Relaxed structures: Pm-3m SrTiO3(100) on C2/c Y2MoO6(100)

4 cells of SrTiO3(100) on 1 of Y2MoO6(100), with [011] along [001]; the film is strained by −0.5% and −3.3% in the plane and +1.4% along its normal. The learned potential PET-MAD placed the film on the substrate, for up to three pairs of terminations. DFT then relaxed up to 6 Å on each side of the interface, with the rest of the substrate held and the rest of the film rigid, and the same atoms of each slab alone.

The interface (12 Mo, 132 O, 20 Sr, 20 Ti and 24 Y atoms), relaxed in r2SCAN+rVV10:
208
Lattice="5.3349 0 0 0 10.9804 0 0 0 56" pbc="T T F"
O 3.603 5.005 6.811
O 0.936 5.978 6.814
O 0.017 2.882 6.91
O 2.686 8.1 6.91
Mo 4.388 4.005 7.924
Mo 1.724 6.979 7.924
Y 1.41 1.5 8.102
Y 4.078 9.481 8.102
O 3.019 3.053 8.719
O 0.352 7.928 8.719
O 2.925 0.168 8.928
O 0.258 10.813 8.922
O 5.158 5.09 9.19
O 2.49 5.893 9.192
O 0.397 2.539 9.548
O 3.063 8.442 9.547
Y 4.227 1.208 10.5
Y 1.598 4.097 10.457
Y 4.266 6.885 10.455
Y 1.561 9.774 10.498
O 2.837 2.594 11.601
O 0.168 8.388 11.601
O 3.375 5.149 11.728
O 0.707 5.832 11.727
O 0.273 0.193 11.881
O 2.94 10.788 11.882
O 0.076 3.07 12.126
O 2.744 7.911 12.126
Mo 4.012 3.936 12.879
Mo 1.344 7.044 12.879
Y 1.73 1.275 13.102
Y 4.397 9.706 13.102
O 2.785 3.242 14.039
O 0.117 7.738 14.039
O 4.827 4.932 14.137
O 2.159 6.049 14.137
O 3.52 0.559 14.586
O 0.852 10.422 14.586
O 0.227 2.248 14.685
O 2.895 8.732 14.685
Y 1.282 4.216 15.621
Y 3.95 6.765 15.621
Mo 4.335 1.554 15.845
Mo 1.667 9.427 15.845
O 2.936 2.421 16.598
O 0.268 8.56 16.598
O 2.734 5.289 16.815
O 0.066 5.691 16.815
O 4.976 0.342 16.996
O 2.309 10.639 16.996
O 0.18 2.897 17.104
O 2.848 8.083 17.104
Y 1.448 1.484 18.234
Y 4.116 4.308 18.234
Y 1.448 6.672 18.234
Y 4.116 9.496 18.234
O 2.717 2.897 19.364
O 0.049 8.083 19.364
O 3.255 0.342 19.472
O 0.588 10.639 19.472
O 0.163 5.289 19.653
O 2.831 5.691 19.653
O 5.296 2.421 19.869
O 2.629 8.56 19.869
Mo 3.897 1.554 20.622
Mo 1.23 9.427 20.622
Y 1.615 4.216 20.846
Y 4.282 6.765 20.846
O 2.67 2.248 21.783
O 0.002 8.732 21.783
O 4.712 0.559 21.881
O 2.045 10.422 21.881
O 3.405 4.932 22.33
O 0.738 6.049 22.33
O 0.113 3.242 22.429
O 2.78 7.738 22.429
Y 1.167 1.275 23.365
Y 3.835 9.706 23.365
Mo 4.22 3.936 23.589
Mo 1.553 7.044 23.589
O 0.145 7.916 24.318
O 2.827 3.085 24.355
O 2.631 0.222 24.569
O 5.287 10.783 24.59
O 4.902 5.142 24.698
O 2.215 5.827 24.701
O 2.712 8.4 24.841
O 0.07 2.583 24.9
Y 4.052 6.952 25.916
Y 4.039 1.139 26.029
Y 1.325 4.032 26
Y 1.349 9.818 25.981
O 3.141 5.104 27.057
O 0.49 5.919 27.058
O 5.289 8.376 27.07
O 2.645 2.598 27.16
O 2.764 10.744 27.375
O 0.109 0.193 27.559
O 2.746 7.858 27.624
O 5.235 3.169 27.878
Mo 1.214 7.141 28.236
Mo 3.749 4.042 28.358
Y 4.13 9.593 28.645
Y 1.676 1.26 28.659
O 0.663 8.491 29.429
O 4.306 5.349 29.461
O 1.627 6.041 29.467
O 2.605 3.285 29.564
O 3.48 0.336 29.94
O 0.576 1.931 30.778
O 3.132 8.563 30.831
Ti 4.538 0.824 31.299
Ti 1.423 8.701 31.257
O 0.463 10.3 31.342
Ti 4.506 5.779 31.382
Ti 1.877 3.328 31.459
O 0.259 4.466 31.673
O 2.882 4.853 31.681
O 0.337 7.228 31.654
O 3.176 2.07 31.824
O 4.43 0.461 33.299
O 1.743 8.813 33.287
Sr 4.309 8.776 33.259
Sr 1.728 0.531 33.387
O 1.565 3.185 33.414
O 4.221 6.106 33.404
Sr 1.634 6.024 33.465
Sr 4.338 3.339 33.551
Ti 4.351 0.516 35.332
O 2.894 1.78 35.327
O 0.411 4.78 35.342
Ti 4.309 6.07 35.33
O 0.188 7.567 35.302
Ti 1.664 8.785 35.318
O 3.159 10.009 35.312
O 0.205 2.017 35.394
Ti 1.657 3.271 35.362
O 3.073 4.547 35.359
O 2.839 7.283 35.395
O 0.506 10.297 35.355
Sr 1.658 0.54 37.317
O 4.325 0.54 37.317
O 1.658 3.285 37.317
Sr 4.325 3.285 37.317
Sr 1.658 6.03 37.317
O 4.325 6.03 37.317
O 1.658 8.775 37.317
Sr 4.325 8.775 37.317
Ti 4.325 0.54 39.296
O 0.324 1.912 39.296
O 2.992 1.912 39.296
Ti 1.658 3.285 39.296
O 0.324 4.657 39.296
O 2.992 4.657 39.296
Ti 4.325 6.03 39.296
O 0.324 7.402 39.296
O 2.992 7.402 39.296
Ti 1.658 8.775 39.296
O 0.324 10.148 39.296
O 2.992 10.148 39.296
Sr 1.658 0.54 41.275
O 4.325 0.54 41.275
O 1.658 3.285 41.275
Sr 4.325 3.285 41.275
Sr 1.658 6.03 41.275
O 4.325 6.03 41.275
O 1.658 8.775 41.275
Sr 4.325 8.775 41.275
Ti 4.325 0.54 43.254
O 0.324 1.912 43.254
O 2.992 1.912 43.254
Ti 1.658 3.285 43.254
O 0.324 4.657 43.254
O 2.992 4.657 43.254
Ti 4.325 6.03 43.254
O 0.324 7.402 43.254
O 2.992 7.402 43.254
Ti 1.658 8.775 43.254
O 0.324 10.148 43.254
O 2.992 10.148 43.254
Sr 1.661 0.543 45.18
O 4.326 0.538 45.214
O 1.658 3.283 45.214
Sr 4.328 3.288 45.18
Sr 1.661 6.033 45.18
O 4.326 6.028 45.214
O 1.658 8.773 45.214
Sr 4.328 8.778 45.18
Ti 4.329 0.541 47.242
O 0.324 1.909 47.201
O 2.991 1.909 47.2
Ti 1.661 3.287 47.242
O 0.324 4.654 47.2
O 2.992 4.654 47.201
Ti 4.329 6.032 47.242
O 0.324 7.4 47.201
O 2.991 7.399 47.2
Ti 1.661 8.777 47.242
O 0.324 10.145 47.2
O 2.992 10.145 47.201
Sr 1.662 0.544 48.991
Sr 4.329 3.29 48.991
Sr 1.662 6.035 48.991
Sr 4.329 8.78 48.991
O 4.325 0.536 49.172
O 1.658 3.281 49.172
O 4.325 6.026 49.172
O 1.658 8.771 49.172

The strained slab of Pm-3m SrTiO3(100) alone (60 O, 20 Sr and 20 Ti atoms), relaxed in r2SCAN+rVV10:
100
Lattice="5.3349 0 0 0 10.9804 0 0 0 32" pbc="T T F"
O 0.313 1.918 7.123
O 2.977 1.887 7.122
O 3.011 4.63 7.122
O 0.342 4.665 7.122
O 0.312 7.408 7.122
O 2.977 7.378 7.123
O 3.011 10.12 7.122
O 0.342 10.156 7.122
Ti 4.308 0.546 7.219
Ti 1.641 3.292 7.219
Ti 4.308 6.037 7.219
Ti 1.641 8.782 7.219
Sr 1.648 0.54 8.964
Sr 4.316 3.285 8.966
Sr 1.648 6.03 8.967
Sr 4.316 8.775 8.965
O 4.318 0.536 9.082
O 1.652 3.282 9.082
O 4.319 6.026 9.082
O 1.651 8.772 9.082
Ti 4.317 0.539 11.076
O 0.487 1.738 11.059
O 3.154 2.083 11.059
Ti 1.649 3.285 11.076
O 0.144 4.483 11.059
O 2.812 4.827 11.059
Ti 4.317 6.03 11.076
O 0.487 7.228 11.059
O 3.154 7.573 11.059
Ti 1.649 8.775 11.076
O 0.143 9.973 11.059
O 2.811 10.318 11.059
Sr 1.648 0.538 13.031
O 4.316 0.538 13.031
O 1.648 3.283 13.031
Sr 4.316 3.283 13.031
Sr 1.648 6.029 13.031
O 4.316 6.029 13.031
O 1.648 8.774 13.031
Sr 4.316 8.774 13.031
Ti 4.316 0.538 15.01
O 0.315 1.911 15.01
O 2.982 1.911 15.01
Ti 1.648 3.283 15.01
O 0.315 4.656 15.01
O 2.982 4.656 15.01
Ti 4.316 6.029 15.01
O 0.315 7.401 15.01
O 2.982 7.401 15.01
Ti 1.648 8.774 15.01
O 0.315 10.146 15.01
O 2.982 10.146 15.01
Sr 1.648 0.538 16.989
O 4.316 0.538 16.989
O 1.648 3.283 16.989
Sr 4.316 3.283 16.989
Sr 1.648 6.029 16.989
O 4.316 6.029 16.989
O 1.648 8.774 16.989
Sr 4.316 8.774 16.989
Ti 4.316 0.538 18.968
O 0.315 1.911 18.968
O 2.982 1.911 18.968
Ti 1.648 3.283 18.968
O 0.315 4.656 18.968
O 2.982 4.656 18.968
Ti 4.316 6.029 18.968
O 0.315 7.401 18.968
O 2.982 7.401 18.968
Ti 1.648 8.774 18.968
O 0.315 10.146 18.968
O 2.982 10.146 18.968
Sr 1.651 0.542 20.893
O 4.316 0.536 20.927
O 1.649 3.281 20.927
Sr 4.319 3.287 20.893
Sr 1.651 6.032 20.893
O 4.316 6.027 20.927
O 1.649 8.772 20.927
Sr 4.319 8.777 20.893
O 0.315 1.908 22.915
O 2.982 1.908 22.914
O 0.314 4.653 22.914
O 2.982 4.653 22.915
O 0.315 7.398 22.915
O 2.982 7.398 22.914
O 0.314 10.143 22.914
O 2.982 10.143 22.915
Ti 4.319 0.54 22.955
Ti 1.652 3.285 22.955
Ti 4.319 6.03 22.955
Ti 1.652 8.775 22.955
Sr 1.652 0.543 24.704
Sr 4.32 3.288 24.704
Sr 1.652 6.033 24.704
Sr 4.32 8.778 24.704
O 4.316 0.535 24.886
O 1.648 3.28 24.886
O 4.316 6.025 24.886
O 1.648 8.77 24.886

The interface (12 Mo, 132 O, 20 Sr, 20 Ti and 24 Y atoms), relaxed in r2SCAN+rVV10:
208
Lattice="5.3349 0 0 0 10.9804 0 0 0 56" pbc="T T F"
O 3.603 5.005 6.806
O 0.936 5.978 6.808
O 0.017 2.882 6.904
O 2.686 8.1 6.904
Mo 4.388 4.005 7.919
Mo 1.724 6.979 7.919
Y 1.41 1.5 8.096
Y 4.078 9.481 8.096
O 3.019 3.053 8.713
O 0.352 7.928 8.714
O 2.925 0.168 8.923
O 0.258 10.813 8.917
O 5.158 5.09 9.185
O 2.49 5.893 9.186
O 0.397 2.539 9.543
O 3.063 8.442 9.542
Y 4.266 6.885 10.449
Y 4.227 1.208 10.495
Y 1.598 4.097 10.451
Y 1.561 9.774 10.492
O 2.837 2.594 11.596
O 0.168 8.388 11.595
O 3.375 5.149 11.722
O 0.707 5.832 11.722
O 0.273 0.193 11.876
O 2.94 10.788 11.876
O 0.076 3.07 12.12
O 2.744 7.911 12.12
Mo 4.012 3.936 12.873
Mo 1.344 7.044 12.873
Y 1.73 1.275 13.097
Y 4.397 9.706 13.097
O 2.785 3.242 14.034
O 0.117 7.738 14.034
O 4.827 4.932 14.132
O 2.159 6.049 14.132
O 3.52 0.559 14.581
O 0.852 10.422 14.581
O 0.227 2.248 14.679
O 2.895 8.732 14.679
Y 1.282 4.216 15.616
Y 3.95 6.765 15.616
Mo 4.335 1.554 15.84
Mo 1.667 9.427 15.84
O 2.936 2.421 16.593
O 0.268 8.56 16.593
O 2.734 5.289 16.809
O 0.066 5.691 16.809
O 4.976 0.342 16.991
O 2.309 10.639 16.991
O 0.18 2.897 17.098
O 2.848 8.083 17.098
Y 1.448 1.484 18.228
Y 4.116 4.308 18.228
Y 1.448 6.672 18.228
Y 4.116 9.496 18.228
O 2.717 2.897 19.358
O 0.049 8.083 19.358
O 3.255 0.342 19.466
O 0.588 10.639 19.466
O 0.163 5.289 19.648
O 2.831 5.691 19.648
O 5.296 2.421 19.864
O 2.629 8.56 19.864
Mo 3.897 1.554 20.617
Mo 1.23 9.427 20.617
Y 1.615 4.216 20.841
Y 4.282 6.765 20.841
O 2.67 2.248 21.777
O 0.002 8.732 21.777
O 4.712 0.559 21.876
O 2.045 10.422 21.876
O 3.405 4.932 22.325
O 0.738 6.049 22.325
O 0.113 3.242 22.423
O 2.78 7.738 22.423
Y 1.167 1.275 23.36
Y 3.835 9.706 23.36
Mo 4.22 3.936 23.584
Mo 1.553 7.044 23.584
O 2.809 3.074 24.311
O 0.142 7.907 24.312
O 2.616 0.209 24.6
O 5.284 10.77 24.599
O 4.901 5.15 24.682
O 2.232 5.83 24.682
O 0.042 2.574 24.863
O 2.711 8.405 24.864
Y 1.369 4.025 25.934
Y 4.037 6.952 25.934
Y 4 1.176 26.015
Y 1.332 9.802 26.014
O 3.199 5.09 27.023
O 0.53 5.885 27.024
O 2.617 2.611 27.054
O 5.287 8.364 27.055
O 5.313 0.162 27.556
O 2.646 10.812 27.558
O 5.287 3.051 27.717
O 2.624 7.92 27.72
Mo 3.858 4.001 28.315
Mo 1.194 6.971 28.316
Y 1.455 1.415 28.557
Y 4.124 9.557 28.558
O 4.684 5.181 29.307
O 2.018 5.788 29.306
O 2.954 3.016 29.537
O 0.289 7.954 29.538
O 1.072 1.23 30.757
O 3.741 9.736 30.759
Sr 1.291 4.17 31.298
Sr 3.958 6.798 31.295
Sr 3.908 1.371 31.438
Sr 1.242 9.6 31.437
O 3.999 4.277 31.615
O 1.33 6.686 31.614
O 2.683 0.127 33.242
O 0.015 10.838 33.243
O 2.391 2.838 33.273
O 5.056 8.125 33.272
O 5.09 2.527 33.381
Ti 3.939 4.152 33.373
Ti 1.27 6.817 33.372
O 2.421 8.438 33.38
Ti 1.234 1.378 33.48
Ti 3.902 9.59 33.478
O 0.067 5.348 33.628
O 2.734 5.616 33.627
O 1.264 1.316 35.351
Sr 3.919 1.423 35.421
Sr 1.284 4.159 35.428
Sr 3.951 6.81 35.427
Sr 1.251 9.543 35.421
O 3.931 9.648 35.35
O 3.91 3.996 35.474
O 1.243 6.969 35.474
Ti 1.259 1.365 37.391
O 2.593 2.737 37.391
O 5.26 2.737 37.391
Ti 3.926 4.11 37.391
O 2.593 5.482 37.391
O 5.26 5.482 37.391
Ti 1.259 6.855 37.391
O 2.593 8.227 37.391
O 5.26 8.227 37.391
Ti 3.926 9.6 37.391
O 2.593 10.973 37.391
O 5.26 10.973 37.391
O 1.259 1.365 39.37
Sr 3.926 1.365 39.37
Sr 1.259 4.11 39.37
O 3.926 4.11 39.37
O 1.259 6.855 39.37
Sr 3.926 6.855 39.37
Sr 1.259 9.6 39.37
O 3.926 9.6 39.37
Ti 1.259 1.365 41.349
O 2.593 2.737 41.349
O 5.26 2.737 41.349
Ti 3.926 4.11 41.349
O 2.593 5.482 41.349
O 5.26 5.482 41.349
Ti 1.259 6.855 41.349
O 2.593 8.227 41.349
O 5.26 8.227 41.349
Ti 3.926 9.6 41.349
O 2.593 10.973 41.349
O 5.26 10.973 41.349
O 1.259 1.365 43.328
Sr 3.926 1.365 43.328
Sr 1.259 4.11 43.328
O 3.926 4.11 43.328
O 1.259 6.855 43.328
Sr 3.926 6.855 43.328
Sr 1.259 9.6 43.328
O 3.926 9.6 43.328
Ti 1.251 1.365 45.272
O 2.601 2.734 45.294
O 5.266 2.738 45.292
Ti 3.919 4.11 45.272
O 2.599 5.483 45.292
O 5.268 5.479 45.294
Ti 1.251 6.855 45.272
O 2.601 8.224 45.294
O 5.266 8.228 45.292
Ti 3.919 9.6 45.272
O 2.599 10.973 45.292
O 5.268 10.969 45.294
O 1.262 1.363 47.263
O 3.93 4.108 47.263
O 1.262 6.853 47.263
O 3.93 9.598 47.263
Sr 3.926 1.367 47.355
Sr 1.258 4.112 47.355
Sr 3.926 6.857 47.355
Sr 1.258 9.602 47.355
Ti 1.258 1.366 49.122
Ti 3.926 4.112 49.122
Ti 1.258 6.857 49.122
Ti 3.926 9.602 49.122
O 2.598 2.735 49.23
O 5.264 2.736 49.226
O 2.597 5.481 49.226
O 5.266 5.48 49.23
O 2.598 8.225 49.23
O 5.264 8.226 49.226
O 2.597 10.971 49.226
O 5.266 10.97 49.23

The strained slab of Pm-3m SrTiO3(100) alone (60 O, 20 Sr and 20 Ti atoms), relaxed in r2SCAN+rVV10:
100
Lattice="5.3349 0 0 0 10.9804 0 0 0 32" pbc="T T F"
O 1.254 1.36 7.112
O 3.922 4.106 7.113
O 1.253 6.85 7.112
O 3.923 9.596 7.113
Sr 3.921 1.363 7.26
Sr 1.254 4.109 7.26
Sr 3.921 6.853 7.26
Sr 1.255 9.599 7.26
O 2.756 0.156 9.09
Ti 1.254 1.363 9.051
O 5.087 2.565 9.091
O 2.42 2.901 9.09
Ti 3.922 4.108 9.051
O 0.089 5.31 9.091
O 2.756 5.646 9.09
Ti 1.254 6.853 9.051
O 5.087 8.055 9.091
O 2.42 8.391 9.089
Ti 3.922 9.598 9.051
O 0.089 10.8 9.091
O 1.254 1.361 11.07
Sr 3.921 1.362 11.116
Sr 1.255 4.107 11.116
O 3.921 4.106 11.07
O 1.254 6.851 11.07
Sr 3.922 6.851 11.116
Sr 1.254 9.596 11.116
O 3.921 9.596 11.07
Ti 1.254 1.361 13.042
O 2.588 2.734 13.042
O 5.255 2.734 13.042
Ti 3.921 4.106 13.042
O 2.588 5.479 13.042
O 5.255 5.479 13.042
Ti 1.254 6.851 13.042
O 2.588 8.224 13.042
O 5.255 8.224 13.042
Ti 3.921 9.597 13.042
O 2.588 10.969 13.042
O 5.255 10.969 13.042
O 1.254 1.361 15.021
Sr 3.921 1.361 15.021
Sr 1.254 4.106 15.021
O 3.921 4.106 15.021
O 1.254 6.851 15.021
Sr 3.921 6.851 15.021
Sr 1.254 9.597 15.021
O 3.921 9.597 15.021
Ti 1.254 1.361 17
O 2.588 2.734 17
O 5.255 2.734 17
Ti 3.921 4.106 17
O 2.588 5.479 17
O 5.255 5.479 17
Ti 1.254 6.851 17
O 2.588 8.224 17
O 5.255 8.224 17
Ti 3.921 9.597 17
O 2.588 10.969 17
O 5.255 10.969 17
O 1.254 1.361 18.979
Sr 3.921 1.361 18.979
Sr 1.254 4.106 18.979
O 3.921 4.106 18.979
O 1.254 6.851 18.979
Sr 3.921 6.851 18.979
Sr 1.254 9.597 18.979
O 3.921 9.597 18.979
Ti 1.246 1.361 20.923
O 2.596 2.73 20.945
O 5.261 2.734 20.943
Ti 3.914 4.106 20.923
O 2.594 5.479 20.943
O 5.263 5.475 20.945
Ti 1.246 6.851 20.923
O 2.596 8.22 20.945
O 5.261 8.224 20.943
Ti 3.914 9.596 20.923
O 2.594 10.97 20.943
O 5.263 10.966 20.945
O 1.257 1.36 22.914
O 3.925 4.105 22.914
O 1.257 6.85 22.914
O 3.925 9.595 22.914
Sr 3.921 1.364 23.006
Sr 1.253 4.109 23.006
Sr 3.921 6.854 23.006
Sr 1.253 9.599 23.006
Ti 1.253 1.363 24.773
Ti 3.921 4.108 24.773
Ti 1.253 6.853 24.773
Ti 3.921 9.598 24.773
O 2.593 2.731 24.881
O 5.259 2.732 24.877
O 2.592 5.477 24.877
O 5.261 5.476 24.881
O 2.593 8.222 24.881
O 5.259 8.223 24.877
O 2.592 10.968 24.877
O 5.261 10.967 24.881
